Relaxed surfaces of PHf16Mg16N31 (Fmm2)

Miller indices refer to the conventional cell with roughly a = 8.9 Å, b = 17.8 Å, c = 18.4 Å. A slab's termination, or an adsorbate's site, needn't be the most stable one. Unless it was free, the lattice is the bulk crystal's, which may come from another functional.

A (001) slab (32 Hf, 32 Mg, 62 N and 2 P atoms), relaxed in r2SCAN with the first 64 atoms held:
128
Lattice="8.8658 0 0 4.4329 8.9296 0 0 0 31.3264" pbc="T T F"
Mg 0 0 11.999
N 2.243 0 12.065
Mg 4.433 0 12.143
N 6.623 0 12.065
Mg 4.433 4.445 12.121
N 2.216 4.465 12.073
N 6.649 4.465 12.073
Mg 8.866 4.485 12.121
Hf 2.21 2.24 12.186
Hf 6.656 2.24 12.186
Hf 6.643 6.689 12.186
Hf 11.089 6.689 12.186
N 4.433 2.238 12.287
N 8.866 2.303 12.256
N 4.433 6.626 12.256
N 8.866 6.692 12.287
P 0 0 14.414
N 2.236 2.291 14.381
N 6.63 2.291 14.381
N 6.668 6.639 14.381
N 11.063 6.639 14.381
Mg 2.362 0 14.473
Mg 6.504 0 14.473
Hf 4.433 2.248 14.49
Hf 8.866 2.417 14.489
Mg 2.216 4.465 14.494
Mg 6.649 4.465 14.494
Hf 4.433 6.513 14.489
Hf 8.866 6.682 14.49
N 4.433 0 14.602
N 4.433 4.418 14.618
N 8.866 4.511 14.618
N 4.433 2.226 16.708
N 8.866 2.261 16.713
N 4.433 6.668 16.713
N 8.866 6.704 16.708
Hf 4.433 0 16.816
Mg 2.208 2.234 16.8
Mg 6.658 2.234 16.8
Hf 4.433 4.443 16.832
Hf 8.866 4.487 16.832
Mg 6.641 6.696 16.8
Mg 11.091 6.696 16.8
Hf 0 0 16.864
N 2.229 0 16.921
N 6.637 0 16.921
N 2.216 4.465 16.909
N 6.649 4.465 16.909
N 0 0 19.014
N 4.433 0 19.017
N 4.433 4.465 19.003
N 8.866 4.465 19.003
Hf 2.211 0 19.102
Hf 6.655 0 19.102
Mg 4.433 2.243 19.095
Mg 8.866 2.242 19.092
Hf 2.216 4.465 19.102
Hf 6.649 4.465 19.102
Mg 4.433 6.687 19.092
Mg 8.866 6.686 19.095
N 2.214 2.234 19.193
N 6.652 2.234 19.193
N 6.647 6.695 19.193
N 11.085 6.695 19.193
N 4.433 2.232 7.535
N 8.866 2.23 7.547
N 4.433 6.7 7.547
N 8.866 6.698 7.535
Hf 0 0 7.674
N 2.217 0 7.738
Hf 4.433 0 7.651
N 6.649 0 7.738
Mg 2.214 2.233 7.665
Mg 6.652 2.233 7.665
N 2.216 4.465 7.737
Hf 4.433 4.46 7.66
N 6.649 4.465 7.737
Hf 8.866 4.47 7.66
Mg 6.647 6.697 7.665
Mg 11.085 6.697 7.665
N 4.433 0 9.74
N 4.433 4.457 9.746
N 8.866 4.473 9.746
N 0 0 9.766
Mg 4.433 2.234 9.832
Mg 8.866 2.246 9.836
Mg 4.433 6.684 9.836
Mg 8.866 6.696 9.832
Hf 2.234 0 9.891
Hf 6.632 0 9.891
Hf 2.216 4.465 9.892
Hf 6.649 4.465 9.892
N 2.219 2.233 10.002
N 6.647 2.233 10.002
N 6.652 6.696 10.002
N 11.079 6.696 10.002
N 2.233 0 21.286
Mg 4.433 0 21.339
N 6.633 0 21.286
N 2.216 4.465 21.265
N 6.649 4.465 21.265
Mg 0 0 21.432
Hf 2.233 2.222 21.395
Hf 6.633 2.222 21.395
Mg 8.866 4.449 21.389
Mg 4.433 4.48 21.389
Hf 6.666 6.707 21.395
Hf 11.065 6.707 21.395
N 8.866 2.225 21.51
N 4.433 6.705 21.51
N 4.433 2.22 21.551
N 8.866 6.71 21.551
N 2.195 2.287 23.518
N 6.671 2.287 23.518
N 6.627 6.643 23.518
N 11.104 6.643 23.518
Hf 8.866 2.237 23.59
Mg 2.216 4.465 23.581
Mg 6.649 4.465 23.581
Hf 4.433 6.693 23.59
N 0 0 23.733
Mg 2.121 0 23.72
Mg 6.744 0 23.72
Hf 4.433 2.394 23.671
N 4.433 4.476 23.74
N 8.866 4.453 23.74
Hf 8.866 6.536 23.671
P 4.433 0 24.724

A (110) slab (48 Hf, 48 Mg, 93 N and 3 P atoms), relaxed in r2SCAN:
192
Lattice="9.9693 0 0 0 18.4166 0 0 0 28.9028" pbc="T T F"
N 6.179 9.039 7.544
N 6.137 4.867 7.648
Hf 6.218 6.903 7.693
Mg 6.208 11.076 7.661
Mg 3.438 7.661 8.144
Mg 7.972 4.741 8.536
N 8.011 6.992 8.548
N 3.078 9.546 8.521
N 8.015 11.279 8.605
N 3.205 13.637 8.571
Hf 7.977 9.215 8.712
Hf 3.147 11.624 8.726
Hf 5.223 4.375 9.424
N 5.128 6.935 9.409
N 5.081 11.615 9.422
N 9.708 4.748 9.539
Mg 5.059 9.267 9.529
N 5.196 2.316 9.578
Hf 9.735 6.824 9.625
N 9.931 9.056 9.591
Mg 9.858 11.219 9.576
Hf 4.975 14.058 9.55
N 5.16 16.113 9.647
Mg 5.239 18.402 9.617
P 2.197 6.557 9.828
Mg 1.593 4.116 10.16
Mg 2.123 14.246 10.241
Hf 2.008 9.201 10.303
N 1.947 11.395 10.382
N 1.95 2.106 10.536
N 6.961 4.46 10.508
N 7.017 9.273 10.543
Hf 7.048 11.67 10.465
N 2.087 16.374 10.511
Mg 6.969 6.925 10.578
N 6.977 13.756 10.575
Mg 6.993 16.194 10.575
Hf 2.061 0.031 10.671
N 7.008 0.078 10.659
Hf 6.952 2.157 10.693
Mg 3.945 2.335 11.34
N 4.03 13.97 11.424
Hf 3.981 16.205 11.413
Hf 8.905 4.494 11.463
N 4.092 4.672 11.473
Hf 4.145 6.831 11.477
N 8.966 6.824 11.527
N 3.996 9.1 11.46
Mg 4.027 11.47 11.528
N 8.991 11.661 11.468
N 3.957 18.413 11.477
N 8.898 2.398 11.609
Mg 8.986 9.158 11.565
N 8.817 16.015 11.551
Mg 8.846 18.299 11.601
Hf 8.826 13.946 11.658
Mg 0.911 16.118 12.18
N 1.008 13.743 12.275
N 0.938 0.082 12.388
Hf 0.93 2.316 12.361
N 0.972 4.481 12.427
N 0.996 9.333 12.444
Hf 0.982 11.528 12.397
N 6.002 2.221 12.519
Mg 5.994 4.553 12.514
Mg 0.969 6.797 12.498
N 6.012 6.99 12.482
Hf 6.002 9.245 12.499
N 5.979 11.418 12.475
Mg 5.942 13.785 12.505
Hf 5.949 0.005 12.565
N 5.914 16.299 12.557
Hf 2.986 4.555 13.324
Hf 2.974 13.843 13.346
N 2.99 2.408 13.433
N 2.984 6.808 13.369
Mg 2.976 9.179 13.386
N 2.991 11.628 13.403
N 3.072 15.963 13.44
Mg 3.001 0.12 13.468
N 7.959 4.724 13.519
Hf 7.972 6.855 13.535
N 7.971 9.12 13.498
Mg 7.962 11.502 13.501
N 7.93 13.853 13.498
Hf 7.765 16.164 13.517
Mg 7.978 2.333 13.556
N 7.933 18.347 13.558
Hf 0 0.092 14.451
N 4.985 0.19 14.451
N 0 2.195 14.451
Hf 4.985 2.374 14.451
Mg 0 4.522 14.451
N 4.985 4.525 14.451
Mg 4.985 6.853 14.451
N 0 7.008 14.451
Hf 0 9.224 14.451
N 4.985 9.309 14.451
N 0 11.456 14.451
Hf 4.985 11.542 14.451
Mg 0 13.626 14.451
N 4.985 13.705 14.451
P 0 16.044 14.451
Mg 4.985 16.013 14.451
Mg 1.992 2.333 15.347
N 2.036 18.347 15.345
Mg 6.968 0.12 15.435
N 2.01 4.724 15.384
Hf 1.997 6.855 15.368
N 1.998 9.12 15.405
Mg 2.008 11.502 15.402
N 2.039 13.853 15.405
Hf 2.204 16.164 15.386
N 6.98 2.408 15.47
N 6.986 6.808 15.534
Mg 6.993 9.179 15.516
N 6.978 11.628 15.5
N 6.898 15.963 15.463
Hf 6.983 4.555 15.579
Hf 6.995 13.843 15.557
Hf 4.02 0.005 16.338
N 4.055 16.299 16.346
N 3.967 2.221 16.383
Mg 3.975 4.553 16.388
Mg 9 6.797 16.405
N 3.958 6.99 16.421
Hf 3.968 9.245 16.404
N 3.99 11.418 16.427
Mg 4.028 13.785 16.398
N 9.032 0.082 16.515
Hf 9.039 2.316 16.542
N 8.997 4.481 16.476
N 8.974 9.333 16.459
Hf 8.987 11.528 16.506
N 8.961 13.743 16.628
Mg 9.058 16.118 16.723
Hf 1.143 13.946 17.244
N 1.071 2.398 17.294
Mg 0.984 9.158 17.338
Mg 1.123 18.299 17.301
Hf 1.065 4.494 17.439
N 5.877 4.672 17.43
N 1.003 6.824 17.375
Hf 5.824 6.831 17.425
N 5.973 9.1 17.442
Mg 5.943 11.47 17.375
N 0.978 11.661 17.435
N 1.152 16.015 17.352
N 6.012 18.413 17.426
N 5.939 13.97 17.479
Hf 5.989 16.205 17.49
Mg 6.025 2.335 17.563
Hf 7.909 0.031 18.232
N 2.961 0.078 18.244
Hf 3.017 2.157 18.209
Mg 3 6.925 18.325
N 2.992 13.756 18.328
Mg 2.976 16.194 18.327
N 8.02 2.106 18.367
N 3.008 4.46 18.394
N 2.953 9.273 18.36
Hf 2.921 11.67 18.438
N 7.882 16.374 18.392
N 8.023 11.395 18.521
Hf 7.961 9.201 18.6
Mg 8.377 4.116 18.742
Mg 7.846 14.246 18.662
P 7.773 6.557 19.075
N 4.774 2.316 19.325
Hf 0.235 6.824 19.278
N 0.038 9.056 19.312
Mg 0.112 11.219 19.327
N 4.81 16.113 19.256
Mg 4.73 18.402 19.286
N 0.262 4.748 19.364
Mg 4.911 9.267 19.374
Hf 4.994 14.058 19.353
Hf 4.746 4.375 19.479
N 4.841 6.935 19.493
N 4.889 11.615 19.481
Hf 1.993 9.215 20.191
Hf 6.822 11.624 20.177
N 1.954 11.279 20.298
N 6.764 13.637 20.331
Mg 1.997 4.741 20.367
N 1.958 6.992 20.355
N 6.891 9.546 20.381
Mg 6.532 7.661 20.759
Hf 3.751 6.903 21.21
Mg 3.761 11.076 21.242
N 3.833 4.867 21.254
N 3.791 9.039 21.359

A (010) slab (32 Hf, 32 Mg, 62 N and 2 P atoms), relaxed in r2SCAN with the first 64 atoms held:
128
Lattice="8.8658 0 0 4.4329 9.2083 0 0 0 30.6332" pbc="T T F"
N 4.433 2.169 11.918
Mg 4.433 4.667 11.945
Hf 8.866 9.164 11.943
N 8.866 2.169 12.011
Mg 2.216 2.294 11.965
Mg 6.649 2.294 11.965
N 6.649 4.715 11.965
Mg 8.866 4.667 11.985
N 11.082 4.715 11.965
Hf 6.649 6.894 11.965
Hf 11.082 6.894 11.965
N 4.433 6.993 11.965
N 8.866 6.993 11.965
N 6.649 9.087 11.965
N 11.082 9.087 11.965
Hf 4.433 9.164 11.987
Hf 4.433 2.299 14.013
N 2.197 2.406 14.139
N 6.668 2.406 14.139
N 4.433 4.531 14.126
N 4.433 0.074 14.168
N 8.866 0.079 14.204
Hf 8.866 2.298 14.182
N 8.866 4.501 14.192
Hf 2.223 4.601 14.189
Hf 6.643 4.601 14.189
N 6.652 6.802 14.195
N 11.08 6.802 14.195
Mg 4.433 6.901 14.186
Mg 8.866 6.904 14.187
Mg 6.658 9.196 14.196
Mg 11.073 9.196 14.196
N 8.866 2.185 16.43
Mg 2.071 2.315 16.43
Mg 6.795 2.315 16.43
P 4.433 2.373 16.43
Mg 8.866 4.644 16.43
N 6.676 4.723 16.43
N 11.055 4.723 16.43
Mg 4.433 4.789 16.43
Hf 6.655 6.894 16.43
Hf 11.077 6.894 16.43
N 4.433 6.979 16.43
N 8.866 6.982 16.43
N 6.637 9.075 16.43
Hf 8.866 9.132 16.43
N 11.095 9.075 16.43
Hf 4.433 9.18 16.43
N 4.433 0.074 18.691
N 8.866 0.079 18.655
Hf 8.866 2.298 18.678
N 2.197 2.406 18.721
N 6.668 2.406 18.721
N 4.433 4.531 18.733
N 8.866 4.501 18.667
Hf 2.223 4.601 18.67
Hf 6.643 4.601 18.67
N 6.652 6.802 18.664
N 11.08 6.802 18.664
Mg 4.433 6.901 18.673
Mg 8.866 6.904 18.672
Mg 6.658 9.196 18.663
Mg 11.073 9.196 18.663
Hf 4.433 2.299 18.846
P 8.866 2.303 6.789
Mg 2.357 2.386 7.48
Mg 6.508 2.386 7.48
Mg 8.866 4.732 7.474
N 8.866 6.95 7.548
N 4.433 6.99 7.548
N 4.433 2.127 7.598
Mg 4.433 4.713 7.579
N 6.581 4.757 7.636
N 11.151 4.757 7.636
N 6.672 9.032 7.597
N 11.06 9.032 7.597
Hf 4.433 9.112 7.63
Hf 6.664 6.876 7.674
Hf 11.068 6.876 7.674
Hf 8.866 9.194 7.665
N 4.433 0.058 9.744
N 8.866 0.106 9.726
Hf 4.433 2.331 9.724
Hf 2.213 4.559 9.73
Hf 6.652 4.559 9.73
Mg 2.207 0.035 9.755
Mg 6.659 0.035 9.755
Hf 8.866 2.331 9.831
N 2.204 2.388 9.776
N 6.662 2.388 9.776
N 4.433 4.486 9.8
N 8.866 4.471 9.777
N 6.653 6.813 9.76
N 11.079 6.813 9.76
Mg 4.433 6.861 9.775
Mg 8.866 6.874 9.773
N 8.866 2.21 20.92
Mg 2.194 2.269 20.911
Mg 6.672 2.269 20.911
Mg 8.866 4.627 20.88
Mg 4.433 4.669 20.906
N 6.655 4.684 20.915
N 11.077 4.684 20.915
Hf 6.648 6.934 20.902
Hf 11.084 6.934 20.902
N 4.433 7.004 20.862
N 8.866 6.996 20.863
N 6.649 9.094 20.866
Hf 8.866 9.14 20.931
N 11.082 9.094 20.866
Hf 4.433 9.163 20.902
N 4.433 2.209 20.968
N 8.866 0.116 23.045
Hf 4.433 2.266 23.041
Hf 8.866 2.266 23.004
Hf 6.652 4.626 22.995
Hf 11.08 4.626 22.995
N 6.648 6.773 23.045
N 11.084 6.773 23.045
N 4.433 0.113 23.063
N 2.216 2.396 23.119
N 6.65 2.396 23.119
N 4.433 4.496 23.11
N 8.866 4.497 23.107
Mg 4.433 6.916 23.09
Mg 8.866 6.893 23.092
Mg 6.645 9.178 23.091
Mg 11.087 9.178 23.091

A (100) slab (48 Hf, 48 Mg, 93 N and 3 P atoms), relaxed in r2SCAN with the first 64 atoms held:
192
Lattice="12.8269 0 0 0.3942 12.8209 0 0 0 26.2276" pbc="T T F"
Hf 0.021 0.02 11.933
Hf 9.612 0.014 11.933
N 11.22 1.543 11.933
N 1.6 1.552 11.933
N 4.961 1.603 11.933
N 8.194 1.662 11.933
Mg 3.173 3.077 11.933
Hf 6.643 3.075 11.933
Hf 9.766 3.221 11.933
Mg 12.922 3.217 11.933
N 8.132 4.735 11.933
N 11.309 4.748 11.933
P 4.907 4.758 11.933
N 1.754 4.91 11.933
Mg 9.826 6.405 11.933
Mg 12.965 6.381 11.933
Hf 3.278 6.545 11.933
Hf 6.666 6.464 11.933
N 4.983 7.982 11.933
N 8.209 7.96 11.933
N 1.913 8.139 11.933
N 11.548 8.081 11.933
Hf 0.309 9.607 11.933
Mg 6.704 9.624 11.933
Mg 9.887 9.588 11.933
Hf 3.519 9.663 11.933
N 1.887 11.168 11.933
N 5.093 11.158 11.933
N 8.432 11.294 11.933
N 11.652 11.3 11.933
Mg 3.612 12.817 11.933
Mg 6.777 12.763 11.933
Mg 11.559 11.209 14.004
N 0.096 0.093 14.137
Hf 4.867 1.599 14.143
Mg 8.072 1.608 14.149
N 9.806 3.289 14.149
Hf 1.748 4.816 14.143
Mg 8.174 4.816 14.141
Hf 11.38 4.816 14.149
N 12.944 6.333 14.149
N 9.893 6.481 14.147
Mg 1.856 8.019 14.149
Mg 5.065 8.023 14.141
Hf 8.272 8.022 14.144
N 9.831 9.533 14.123
N 13.089 9.501 14.13
N 3.589 9.7 14.149
N 6.782 9.689 14.147
Hf 5.164 11.227 14.149
N 6.728 12.744 14.149
N 9.899 12.791 14.13
N 3.282 0.071 14.152
Hf 1.662 1.611 14.155
Mg 11.281 1.612 14.158
N 3.22 3.123 14.176
N 6.478 3.091 14.168
N 0.172 3.279 14.152
N 3.288 6.38 14.168
N 6.707 6.503 14.162
Hf 11.478 8.01 14.156
Mg 1.958 11.226 14.158
Hf 8.358 11.226 14.156
Mg 4.949 4.799 14.295
P 11.569 11.219 6.506
Mg 9.813 9.516 7.408
Hf 9.479 0.079 7.543
N 1.571 1.524 7.535
N 8.144 1.709 7.462
Mg 3.288 3.188 7.5
Mg 12.917 3.214 7.542
N 8.106 4.754 7.521
N 5.045 4.892 7.476
Mg 12.979 6.326 7.521
Mg 9.835 6.405 7.539
N 8.195 7.947 7.546
N 5.001 7.956 7.521
N 1.958 8.087 7.462
Hf 0.371 9.472 7.543
Mg 6.704 9.634 7.539
Mg 3.609 12.812 7.542
Mg 6.722 12.778 7.521
Hf 0.078 0.075 7.557
N 11.196 1.566 7.56
N 4.957 1.694 7.56
Hf 6.514 3.185 7.601
Hf 9.769 3.252 7.627
N 11.3 4.726 7.572
N 1.845 4.902 7.56
Hf 3.383 6.413 7.601
Hf 6.644 6.442 7.611
N 11.604 8.013 7.583
Hf 3.55 9.665 7.627
N 1.91 11.142 7.56
N 5.071 11.15 7.572
N 8.365 11.352 7.583
Mg 4.927 4.778 9.567
N 0.048 0.047 9.669
Hf 1.682 1.631 9.695
Hf 4.841 1.577 9.703
Mg 8.057 1.575 9.704
Mg 11.286 1.601 9.711
N 3.212 3.114 9.713
N 6.496 3.108 9.671
N 9.788 3.276 9.708
Hf 1.725 4.79 9.703
Mg 8.19 4.831 9.735
Hf 11.408 4.848 9.714
N 3.306 6.398 9.671
N 6.701 6.498 9.684
Mg 1.822 8.005 9.704
Mg 5.08 8.037 9.735
Hf 11.453 8.003 9.674
Hf 8.305 8.054 9.69
N 9.858 9.559 9.717
N 13.063 9.569 9.664
N 3.576 9.683 9.708
Mg 1.947 11.232 9.711
Hf 8.351 11.201 9.674
Mg 11.546 11.196 9.748
Hf 5.196 11.253 9.714
N 9.966 12.763 9.664
N 3.282 0.079 9.752
N 0.18 3.278 9.752
N 12.954 6.336 9.753
N 9.894 6.488 9.756
N 6.789 9.69 9.756
N 6.731 12.753 9.753
N 11.195 1.567 16.344
N 8.12 1.735 16.343
N 8.098 4.758 16.335
N 5.005 7.948 16.335
N 1.984 8.063 16.343
N 1.91 11.141 16.344
Hf 0.025 0.024 16.395
Hf 9.527 0.168 16.414
N 1.608 1.559 16.396
N 4.919 1.662 16.388
Mg 3.304 3.204 16.368
Hf 6.54 3.238 16.39
Hf 9.698 3.237 16.383
Mg 12.9 3.191 16.358
N 11.324 4.759 16.388
N 1.812 4.866 16.388
N 5.042 4.89 16.36
Hf 3.438 6.437 16.39
Hf 6.602 6.402 16.389
Mg 9.815 6.395 16.361
Mg 13.018 6.375 16.36
N 8.22 7.971 16.399
N 11.549 7.998 16.399
Hf 0.46 9.517 16.414
Mg 9.783 9.487 16.37
Hf 3.533 9.594 16.383
Mg 6.694 9.614 16.361
N 5.105 11.172 16.388
P 11.503 11.155 16.366
N 8.349 11.298 16.399
Mg 3.585 12.795 16.358
Mg 6.772 12.816 16.36
Hf 1.649 1.599 18.489
Hf 4.877 1.617 18.469
N 6.417 3.121 18.526
N 9.81 3.322 18.521
Hf 1.766 4.825 18.469
Hf 11.363 4.795 18.482
N 3.317 6.318 18.526
N 6.709 6.506 18.526
Hf 8.25 8.001 18.505
Hf 11.498 8.017 18.474
N 3.622 9.703 18.521
Hf 5.142 11.21 18.482
Hf 8.367 11.246 18.474
N 0.11 0.107 18.556
N 3.28 0.072 18.574
Mg 8.05 1.649 18.607
Mg 11.27 1.624 18.551
N 3.235 3.137 18.583
N 0.173 3.276 18.574
Mg 4.961 4.811 18.565
Mg 8.18 4.832 18.56
N 12.958 6.318 18.589
N 9.892 6.478 18.581
Mg 1.895 7.995 18.607
Mg 5.082 8.027 18.56
N 9.822 9.525 18.647
N 13.089 9.466 18.561
N 6.779 9.689 18.581
Mg 1.97 11.215 18.551
N 6.713 12.757 18.589
N 9.864 12.792 18.561
Mg 11.599 11.248 18.772
